Relaxed structures: P63mc ZnO(10-10) on R-3 ZnPtF6(01-12)

3 cells of ZnO(10-10) on 2 of ZnPtF6(01-12), with [0001] along [01-1-1]; the film is strained by +3.5% and +0.8% in the plane and −2.2% along its normal. The learned potential PET-MAD placed the film on the substrate, for up to three pairs of terminations. DFT then relaxed up to 6 Å on each side of the interface, with the rest of the substrate held and the rest of the film rigid, and the same atoms of each slab alone.

The interface (60 F, 48 O, 10 Pt and 58 Zn atoms), relaxed in r2SCAN+rVV10:
176
Lattice="0 5.3852 0 -9.7692 0 0 0 0 53.76" pbc="T T F"
F -6.603 4.907 7.144
F -1.718 4.907 7.144
F -8.896 0.302 8.316
F -4.011 0.302 8.316
F -8.186 2.999 8.296
F -3.301 2.999 8.296
Pt -7.329 4.661 8.87
Pt -2.444 4.661 8.87
Zn -9.69 1.945 9.055
Zn -4.805 1.945 9.055
F -6.488 0.951 9.424
F -1.604 0.951 9.424
F -5.757 3.636 9.399
F -0.873 3.636 9.399
F -8.093 4.379 10.691
F -3.208 4.379 10.691
F -8.924 1.685 10.841
F -4.04 1.685 10.841
F -6.443 2.418 11.966
F -1.558 2.418 11.966
F -5.683 5.148 11.983
F -0.798 5.148 11.983
Zn -7.335 4.13 12.541
Zn -2.45 4.13 12.541
Pt -9.762 1.435 12.584
Pt -4.877 1.435 12.584
F -8.972 3.119 13.144
F -4.087 3.119 13.144
F -8.18 0.464 13.159
F -3.296 0.464 13.159
F -5.676 1.187 14.335
F -0.791 1.187 14.335
F -6.535 3.893 14.403
F -1.651 3.893 14.403
F -8.124 1.961 15.595
F -3.24 1.961 15.595
F -8.916 4.616 15.58
F -4.031 4.616 15.58
Zn -4.885 0.955 16.171
Zn 0 0.955 16.171
Pt -7.327 3.647 16.171
Pt -2.442 3.647 16.171
F -6.529 5.334 16.748
F -1.645 5.334 16.748
F -5.738 2.679 16.762
F -0.853 2.679 16.762
F -8.118 3.402 17.939
F -3.234 3.402 17.939
F -8.978 0.723 18.007
F -4.093 0.723 18.007
F -6.473 1.446 19.183
F -1.589 1.446 19.183
F -5.682 4.176 19.198
F -0.797 4.176 19.198
Pt -0.009 0.472 19.747
Pt -4.895 0.468 19.798
Zn -7.302 3.163 19.77
Zn -2.474 3.168 19.759
F -8.97 2.146 20.326
F -8.21 4.872 20.34
F -4.086 2.138 20.386
F -3.323 4.871 20.39
F -0.858 0.205 21.478
F -5.641 0.223 21.552
F -6.514 2.933 21.628
F -1.753 2.858 21.616
F -8.162 0.928 22.734
F -8.95 3.608 22.7
F -3.474 0.987 23.06
F -4.057 3.77 23.097
Zn -0.02 5.331 23.229
Pt -7.399 2.622 23.328
Pt -2.5 2.636 23.405
F -0.941 1.562 23.91
F -1.516 4.244 23.936
F -6.652 4.283 24.007
F -5.867 1.704 24.117
Zn -4.871 5.327 24.171
F -8.357 2.267 24.968
F -3.178 2.458 25.188
O -5.09 5.177 26.144
O -8.467 5.158 26.437
O -1.972 5.149 26.595
Zn -8.479 3.301 26.691
Zn -5.162 3.329 26.684
Zn -1.998 3.292 26.809
Zn -6.831 0.508 27.097
Zn -0.31 0.474 27.237
Zn -3.558 0.531 27.295
O -6.77 2.49 27.299
O -0.339 2.467 27.361
O -3.659 2.488 27.537
O -6.799 5.203 29.046
Zn -6.835 3.217 29.183
Zn -0.312 3.208 29.229
O -3.614 5.204 29.189
O -0.302 5.183 29.192
Zn -3.597 3.24 29.348
Zn -8.427 0.488 30.016
Zn -5.24 0.517 30.048
Zn -1.942 0.493 30.033
O -8.44 2.492 30.051
O -5.252 2.5 30.091
O -1.939 2.49 30.077
Zn -8.463 3.22 31.903
Zn -5.206 3.22 31.903
Zn -1.95 3.22 31.903
O -8.462 5.214 31.91
O -5.206 5.214 31.91
O -1.95 5.214 31.91
Zn -6.834 0.528 32.796
Zn -3.578 0.528 32.796
Zn -0.321 0.528 32.796
O -6.834 2.521 32.788
O -3.578 2.521 32.788
O -0.322 2.521 32.788
Zn -6.834 3.22 34.64
Zn -3.578 3.22 34.64
Zn -0.322 3.22 34.64
O -6.834 5.214 34.648
O -3.578 5.214 34.648
O -0.321 5.214 34.648
Zn -8.462 0.528 35.533
Zn -5.206 0.528 35.533
Zn -1.949 0.528 35.533
O -8.463 2.521 35.526
O -5.206 2.521 35.526
O -1.95 2.521 35.526
Zn -8.463 3.22 37.378
Zn -5.206 3.22 37.378
Zn -1.95 3.22 37.378
O -8.462 5.214 37.386
O -5.206 5.214 37.386
O -1.95 5.214 37.386
Zn -6.834 0.528 38.271
Zn -3.578 0.528 38.271
Zn -0.321 0.528 38.271
O -6.834 2.521 38.264
O -3.578 2.521 38.264
O -0.322 2.521 38.264
Zn -6.834 3.22 40.116
Zn -3.578 3.22 40.116
Zn -0.322 3.22 40.116
O -6.834 5.214 40.123
O -3.578 5.214 40.123
O -0.321 5.214 40.123
Zn -8.462 0.528 41.009
Zn -5.206 0.528 41.009
Zn -1.949 0.528 41.009
O -8.463 2.521 41.001
O -5.206 2.521 41.001
O -1.95 2.521 41.001
Zn -8.463 3.202 42.872
Zn -5.207 3.202 42.872
Zn -1.951 3.202 42.872
O -8.465 5.201 42.855
O -5.209 5.201 42.855
O -1.952 5.201 42.855
Zn -6.837 0.545 43.675
Zn -3.581 0.545 43.675
Zn -0.325 0.545 43.675
O -6.835 2.517 43.733
O -3.579 2.517 43.733
O -0.323 2.517 43.733
O -6.838 5.213 45.585
O -3.582 5.213 45.585
O -0.326 5.213 45.585
Zn -6.835 3.221 45.683
Zn -3.579 3.221 45.683
Zn -0.322 3.221 45.683
Zn -8.467 0.708 46.115
Zn -5.21 0.708 46.115
Zn -1.954 0.708 46.115
O -8.464 2.531 46.407
O -5.208 2.531 46.407
O -1.951 2.531 46.407

The strained slab of P63mc ZnO(10-10) alone (48 O and 48 Zn atoms), relaxed in r2SCAN+rVV10:
96
Lattice="0 5.3852 0 -9.7692 0 0 0 0 33.6" pbc="T T F"
O -8.553 5.186 6.852
O -5.297 5.185 6.851
O -2.041 5.185 6.851
Zn -8.554 3.361 7.138
Zn -5.299 3.361 7.138
Zn -2.042 3.361 7.138
Zn -6.925 0.49 7.574
Zn -3.669 0.489 7.574
Zn -0.413 0.49 7.574
O -6.926 2.482 7.668
O -3.67 2.482 7.667
O -0.413 2.483 7.667
O -6.925 5.169 9.522
O -3.668 5.169 9.522
O -0.412 5.17 9.523
Zn -6.926 3.196 9.579
Zn -3.67 3.196 9.579
Zn -0.414 3.196 9.579
Zn -8.553 0.467 10.383
Zn -5.297 0.467 10.383
Zn -2.04 0.467 10.382
O -8.555 2.468 10.398
O -5.298 2.468 10.398
O -2.041 2.468 10.398
Zn -8.554 3.178 12.245
Zn -5.297 3.178 12.245
Zn -2.041 3.178 12.245
O -8.553 5.171 12.253
O -5.297 5.171 12.253
O -2.041 5.171 12.253
Zn -6.925 0.485 13.138
Zn -3.669 0.485 13.138
Zn -0.412 0.485 13.138
O -6.925 2.478 13.13
O -3.669 2.478 13.13
O -0.412 2.478 13.13
Zn -6.925 3.178 14.983
Zn -3.669 3.178 14.983
Zn -0.413 3.178 14.983
O -6.925 5.171 14.99
O -3.669 5.171 14.99
O -0.412 5.171 14.99
Zn -8.553 0.485 15.876
Zn -5.297 0.485 15.876
Zn -2.04 0.485 15.876
O -8.553 2.478 15.868
O -5.297 2.478 15.868
O -2.041 2.478 15.868
Zn -8.554 3.178 17.72
Zn -5.297 3.178 17.72
Zn -2.041 3.178 17.72
O -8.553 5.171 17.728
O -5.297 5.171 17.728
O -2.041 5.171 17.728
Zn -6.925 0.485 18.613
Zn -3.669 0.485 18.613
Zn -0.412 0.485 18.613
O -6.925 2.478 18.606
O -3.669 2.478 18.606
O -0.412 2.478 18.606
Zn -6.925 3.178 20.458
Zn -3.669 3.178 20.458
Zn -0.413 3.178 20.458
O -6.925 5.171 20.466
O -3.669 5.171 20.466
O -0.412 5.171 20.466
O -8.553 2.478 21.344
O -5.297 2.478 21.344
O -2.041 2.478 21.344
Zn -8.553 0.485 21.351
Zn -5.297 0.485 21.351
Zn -2.04 0.485 21.351
Zn -8.555 3.159 23.215
Zn -5.298 3.159 23.215
Zn -2.042 3.159 23.215
O -8.556 5.159 23.197
O -5.3 5.159 23.197
O -2.043 5.159 23.197
Zn -6.928 0.502 24.017
Zn -3.672 0.502 24.017
Zn -0.415 0.502 24.017
O -6.926 2.475 24.075
O -3.67 2.475 24.075
O -0.414 2.475 24.075
O -6.929 5.17 25.927
O -3.673 5.17 25.927
O -0.417 5.17 25.927
Zn -6.926 3.178 26.026
Zn -3.67 3.178 26.026
Zn -0.413 3.178 26.026
Zn -8.558 0.665 26.457
Zn -5.301 0.665 26.457
Zn -2.045 0.665 26.457
O -8.555 2.488 26.749
O -5.298 2.488 26.749
O -2.042 2.488 26.749
